Relaxed structures: CuSn with Au on 3 of 10 Cu sites

The cell and atoms relaxed within their starting symmetry. The learned potential PET-MAD chose the sites of any additives.

The crystal (Au3Cu7Sn10), relaxed in r2SCAN:
{"group": "P-1", "cell": {"a": 6.673, "b": 7.297, "c": 8.938, "alpha": 114.04, "beta": 90.08, "gamma": 90.12}, "sites": [["Au", "1b", 0, 0, 0.5], ["Au", "2i", 0.1975, 0.5994, 0.7013], ["Cu", "1h", 0.5, 0.5, 0.5], ["Cu", "2i", 0.1074, 0.2945, 0.0939], ["Cu", "2i", 0.3076, 0.892, 0.2934], ["Cu", "2i", 0.3981, 0.1987, 0.8989], ["Sn", "2i", 0.0431, 0.3179, 0.8112], ["Sn", "2i", 0.1676, 0.2773, 0.3874], ["Sn", "2i", 0.2547, 0.9249, 0.0067], ["Sn", "2i", 0.3627, 0.8863, 0.5979], ["Sn", "2i", 0.4429, 0.5185, 0.1935]]}
